Relaxed structures from a DFT study of CH2C(O)O adsorbed on Mo(321)

They can include metastable forms and reference structures, such as a clean host or a free molecule. Learned potentials proposed many of the starting structures, and made any amorphous part.

A slab (C2H2Mo66O2), relaxed in rev-vdW-DF2 with the first 30 atoms held:
72
Lattice="9.9571 0 0 -1.9914 11.1768 0 0 0 25" pbc="T T F"
Mo 0 0 6
Mo 7.966 1.863 6
Mo 5.974 3.726 6
Mo 3.983 5.588 6
Mo 1.991 7.451 6
Mo 0 9.314 6
Mo 2.987 0.532 6.841
Mo 0.996 2.395 6.841
Mo 8.961 4.258 6.841
Mo 6.97 6.121 6.841
Mo 4.978 7.983 6.841
Mo 2.987 9.846 6.841
Mo 5.974 1.065 7.683
Mo 3.983 2.927 7.683
Mo 1.991 4.79 7.683
Mo 0 6.653 7.683
Mo 7.966 8.516 7.683
Mo 5.974 10.379 7.683
Mo 8.961 1.597 8.525
Mo 6.97 3.46 8.525
Mo 4.978 5.322 8.525
Mo 2.987 7.185 8.525
Mo 0.996 9.048 8.525
Mo -0.996 10.911 8.525
Mo 3.983 0.266 9.366
Mo 1.991 2.129 9.366
Mo 0 3.992 9.366
Mo 7.966 5.854 9.366
Mo 5.974 7.717 9.366
Mo 3.983 9.58 9.366
Mo 6.991 0.795 10.214
Mo 4.999 2.659 10.223
Mo 3.009 4.513 10.219
Mo 1.016 6.381 10.209
Mo -0.979 8.241 10.216
Mo 6.992 10.109 10.217
Mo 0.034 1.32 11.068
Mo 8.005 3.172 11.088
Mo 6.007 5.035 11.054
Mo 4.032 6.892 11.063
Mo 2.032 8.761 11.066
Mo 0.035 10.622 11.064
Mo 3.015 1.844 11.908
Mo 1.021 3.72 11.928
Mo -0.977 5.578 11.917
Mo 6.996 7.435 11.897
Mo 5.02 9.296 11.904
Mo 3.02 11.152 11.898
Mo 5.97 2.372 12.741
Mo 2.077 6.124 12.75
Mo 7.981 0.539 12.776
Mo 4.009 4.232 12.785
Mo -0.003 7.974 12.759
Mo 7.984 9.819 12.774
Mo 0.954 1.105 13.476
Mo 8.902 2.91 13.525
Mo 6.929 4.818 13.506
Mo 4.995 6.676 13.473
Mo 2.956 8.561 13.486
Mo 0.956 10.388 13.479
Mo 3.958 1.548 14.213
Mo 0.199 5.427 14.237
Mo 5.975 9.012 14.233
Mo 3.946 10.887 14.219
Mo 1.944 3.439 14.264
Mo 7.924 7.211 14.316
O 7.97 3.875 15.313
C 8.892 4.667 15.871
O 8.672 5.99 15.92
C 0.255 4.209 16.238
H 0.357 3.123 16.382
H 0.77 4.827 16.979

A slab (C2H2Mo66O2), relaxed in rev-vdW-DF2 with the first 30 atoms held:
72
Lattice="9.9571 0 0 -1.9914 11.1768 0 0 0 25" pbc="T T F"
Mo 0 0 6
Mo 7.966 1.863 6
Mo 5.974 3.726 6
Mo 3.983 5.588 6
Mo 1.991 7.451 6
Mo 0 9.314 6
Mo 2.987 0.532 6.841
Mo 0.996 2.395 6.841
Mo 8.961 4.258 6.841
Mo 6.97 6.121 6.841
Mo 4.978 7.983 6.841
Mo 2.987 9.846 6.841
Mo 5.974 1.065 7.683
Mo 3.983 2.927 7.683
Mo 1.991 4.79 7.683
Mo 0 6.653 7.683
Mo 7.966 8.516 7.683
Mo 5.974 10.379 7.683
Mo 8.961 1.597 8.525
Mo 6.97 3.46 8.525
Mo 4.978 5.322 8.525
Mo 2.987 7.185 8.525
Mo 0.996 9.048 8.525
Mo -0.996 10.911 8.525
Mo 3.983 0.266 9.366
Mo 1.991 2.129 9.366
Mo 0 3.992 9.366
Mo 7.966 5.854 9.366
Mo 5.974 7.717 9.366
Mo 3.983 9.58 9.366
Mo 6.993 0.8 10.217
Mo 5.003 2.657 10.217
Mo 3.007 4.515 10.214
Mo 1.021 6.376 10.209
Mo -0.985 8.245 10.207
Mo 6.988 10.101 10.208
Mo 0.048 1.3 11.082
Mo 8.007 3.17 11.063
Mo 6.018 5.029 11.072
Mo 4.032 6.894 11.078
Mo 2.033 8.759 11.064
Mo 0.041 10.613 11.082
Mo 3.02 1.816 11.923
Mo 1.035 3.705 11.893
Mo -0.977 5.56 11.909
Mo 6.998 7.442 11.918
Mo 5 9.303 11.863
Mo 3.026 11.16 11.888
Mo 7.971 0.526 12.732
Mo 0.041 7.906 12.716
Mo 7.973 9.82 12.749
Mo 5.994 2.396 12.783
Mo 4.018 4.238 12.757
Mo 2.035 6.094 12.772
Mo 8.943 2.925 13.485
Mo 6.956 4.815 13.484
Mo 4.993 6.672 13.488
Mo 2.969 8.548 13.473
Mo 0.936 10.31 13.539
Mo 0.958 1.154 13.557
Mo 3.981 1.567 14.216
Mo 1.981 3.436 14.228
Mo -0.012 5.274 14.218
Mo 3.936 10.909 14.212
Mo 8.078 7.229 14.306
Mo 5.92 9.103 14.265
O -0.964 10.473 14.718
C 8.196 9.636 15.491
O -1.259 8.479 15.829
H 8.823 0.036 16.004
C 6.964 10.128 16.013
H 6.631 9.606 16.918

A slab (C2H2Mo66O2), relaxed in rev-vdW-DF2 with the first 30 atoms held:
72
Lattice="9.9571 0 0 -1.9914 11.1768 0 0 0 25" pbc="T T F"
Mo 0 0 6
Mo 7.966 1.863 6
Mo 5.974 3.726 6
Mo 3.983 5.588 6
Mo 1.991 7.451 6
Mo 0 9.314 6
Mo 2.987 0.532 6.841
Mo 0.996 2.395 6.841
Mo 8.961 4.258 6.841
Mo 6.97 6.121 6.841
Mo 4.978 7.983 6.841
Mo 2.987 9.846 6.841
Mo 5.974 1.065 7.683
Mo 3.983 2.927 7.683
Mo 1.991 4.79 7.683
Mo 0 6.653 7.683
Mo 7.966 8.516 7.683
Mo 5.974 10.379 7.683
Mo 8.961 1.597 8.525
Mo 6.97 3.46 8.525
Mo 4.978 5.322 8.525
Mo 2.987 7.185 8.525
Mo 0.996 9.048 8.525
Mo -0.996 10.911 8.525
Mo 3.983 0.266 9.366
Mo 1.991 2.129 9.366
Mo 0 3.992 9.366
Mo 7.966 5.854 9.366
Mo 5.974 7.717 9.366
Mo 3.983 9.58 9.366
Mo 6.99 0.794 10.211
Mo 5.002 2.654 10.209
Mo 2.991 4.525 10.227
Mo 1.014 6.372 10.212
Mo -0.968 8.252 10.216
Mo 6.997 10.108 10.214
Mo 0.043 1.307 11.072
Mo 8.012 3.172 11.073
Mo 6.011 5.031 11.06
Mo 4.018 6.889 11.071
Mo 2.037 8.742 11.078
Mo 0.043 10.619 11.065
Mo 3.01 1.832 11.9
Mo 1.012 3.724 11.932
Mo -0.978 5.588 11.851
Mo 7.011 7.439 11.89
Mo 5.015 9.282 11.909
Mo 3.024 11.157 11.892
Mo 8 0.52 12.749
Mo 4.016 4.189 12.732
Mo 0.017 7.963 12.742
Mo 6.011 2.375 12.768
Mo 2.02 6.1 12.849
Mo 7.988 9.842 12.773
Mo 0.979 1.074 13.488
Mo 8.969 2.964 13.483
Mo 6.966 4.805 13.462
Mo 4.933 6.622 13.498
Mo 2.962 8.58 13.521
Mo 0.967 10.389 13.486
Mo 3.978 1.542 14.223
Mo 7.922 7.18 14.202
Mo 5.952 9.055 14.212
Mo 3.978 10.897 14.223
Mo 2.083 3.425 14.302
Mo -0.097 5.403 14.332
C 2.977 6.717 14.995
H 4.016 6.442 15.382
C 2.062 5.669 15.539
H 2.69 7.692 15.492
O 2.556 4.507 15.938
O 0.853 6.009 15.983

A slab (C2H2Mo66O2), relaxed in rev-vdW-DF2 with the first 30 atoms held:
72
Lattice="9.9571 0 0 -1.9914 11.1768 0 0 0 25" pbc="T T F"
Mo 0 0 6
Mo 7.966 1.863 6
Mo 5.974 3.726 6
Mo 3.983 5.588 6
Mo 1.991 7.451 6
Mo 0 9.314 6
Mo 2.987 0.532 6.841
Mo 0.996 2.395 6.841
Mo 8.961 4.258 6.841
Mo 6.97 6.121 6.841
Mo 4.978 7.983 6.841
Mo 2.987 9.846 6.841
Mo 5.974 1.065 7.683
Mo 3.983 2.927 7.683
Mo 1.991 4.79 7.683
Mo 0 6.653 7.683
Mo 7.966 8.516 7.683
Mo 5.974 10.379 7.683
Mo 8.961 1.597 8.525
Mo 6.97 3.46 8.525
Mo 4.978 5.322 8.525
Mo 2.987 7.185 8.525
Mo 0.996 9.048 8.525
Mo -0.996 10.911 8.525
Mo 3.983 0.266 9.366
Mo 1.991 2.129 9.366
Mo 0 3.992 9.366
Mo 7.966 5.854 9.366
Mo 5.974 7.717 9.366
Mo 3.983 9.58 9.366
Mo 6.995 0.793 10.22
Mo 5.005 2.656 10.216
Mo 3.01 4.514 10.211
Mo 1.013 6.374 10.206
Mo -0.978 8.24 10.216
Mo 6.993 10.092 10.229
Mo 4.015 6.885 11.036
Mo 0.034 1.3 11.068
Mo 7.992 3.189 11.091
Mo 6.018 5.031 11.075
Mo 2.037 8.754 11.062
Mo 0.036 10.621 11.069
Mo 3.026 1.833 11.895
Mo 1.036 3.691 11.895
Mo -0.951 5.567 11.899
Mo 7.008 7.408 11.929
Mo 5.007 9.278 11.912
Mo 3.039 11.165 11.899
Mo 4.026 4.244 12.743
Mo 2.028 6.092 12.749
Mo 0.068 7.984 12.742
Mo 8.01 0.505 12.775
Mo 6.008 2.394 12.786
Mo 7.963 9.798 12.796
Mo 2.948 8.558 13.446
Mo 0.96 1.066 13.479
Mo 8.942 2.961 13.486
Mo 4.925 6.632 13.488
Mo 0.961 10.415 13.486
Mo 6.947 4.81 13.663
Mo 3.941 1.57 14.215
Mo 1.989 3.407 14.205
Mo 0.042 5.312 14.211
Mo 3.988 10.879 14.223
Mo 8.145 7.157 14.273
Mo 5.833 9.036 14.274
O 5.342 7.206 15.522
C 6.286 5.009 15.916
C 6.385 6.429 15.896
H 5.281 4.593 16.004
O 7.49 7.07 16.208
H 7.063 4.498 16.491

A slab (C2H2Mo66O2), relaxed in rev-vdW-DF2 with the first 30 atoms held:
72
Lattice="9.9571 0 0 -1.9914 11.1768 0 0 0 25" pbc="T T F"
Mo 0 0 6
Mo 7.966 1.863 6
Mo 5.974 3.726 6
Mo 3.983 5.588 6
Mo 1.991 7.451 6
Mo 0 9.314 6
Mo 2.987 0.532 6.841
Mo 0.996 2.395 6.841
Mo 8.961 4.258 6.841
Mo 6.97 6.121 6.841
Mo 4.978 7.983 6.841
Mo 2.987 9.846 6.841
Mo 5.974 1.065 7.683
Mo 3.983 2.927 7.683
Mo 1.991 4.79 7.683
Mo 0 6.653 7.683
Mo 7.966 8.516 7.683
Mo 5.974 10.379 7.683
Mo 8.961 1.597 8.525
Mo 6.97 3.46 8.525
Mo 4.978 5.322 8.525
Mo 2.987 7.185 8.525
Mo 0.996 9.048 8.525
Mo -0.996 10.911 8.525
Mo 3.983 0.266 9.366
Mo 1.991 2.129 9.366
Mo 0 3.992 9.366
Mo 7.966 5.854 9.366
Mo 5.974 7.717 9.366
Mo 3.983 9.58 9.366
Mo 6.985 0.786 10.219
Mo 5.001 2.648 10.232
Mo 3.011 4.522 10.216
Mo 1.022 6.384 10.217
Mo -0.969 8.247 10.215
Mo 6.992 10.102 10.21
Mo 0.032 10.614 11.05
Mo 0.032 1.3 11.063
Mo 8.001 3.17 11.066
Mo 6.013 5.028 11.066
Mo 4.016 6.9 11.076
Mo 2.033 8.763 11.08
Mo 2.997 1.851 11.89
Mo 1.038 3.719 11.896
Mo -0.953 5.567 11.896
Mo 7.017 7.423 11.895
Mo 5.019 9.289 11.896
Mo 3.006 11.166 11.943
Mo 8.002 0.533 12.752
Mo 5.982 2.365 12.785
Mo 4.027 4.22 12.779
Mo 2.024 6.111 12.783
Mo 0.044 7.975 12.763
Mo 7.985 9.823 12.766
Mo 0.957 1.11 13.444
Mo 8.932 2.969 13.481
Mo 6.944 4.793 13.477
Mo 4.978 6.665 13.476
Mo 3.005 8.513 13.536
Mo 0.962 10.376 13.499
Mo 2.013 3.412 14.245
Mo -0.032 5.306 14.211
Mo 7.967 7.143 14.209
Mo 5.988 9.015 14.215
Mo 3.76 1.607 14.348
Mo 4.044 10.855 14.261
O 1.212 10.994 15.626
O 5.201 0.756 15.955
C 2.474 10.81 15.994
H 2.462 8.668 16.104
C 3.118 9.552 16.105
H 3.993 9.484 16.754
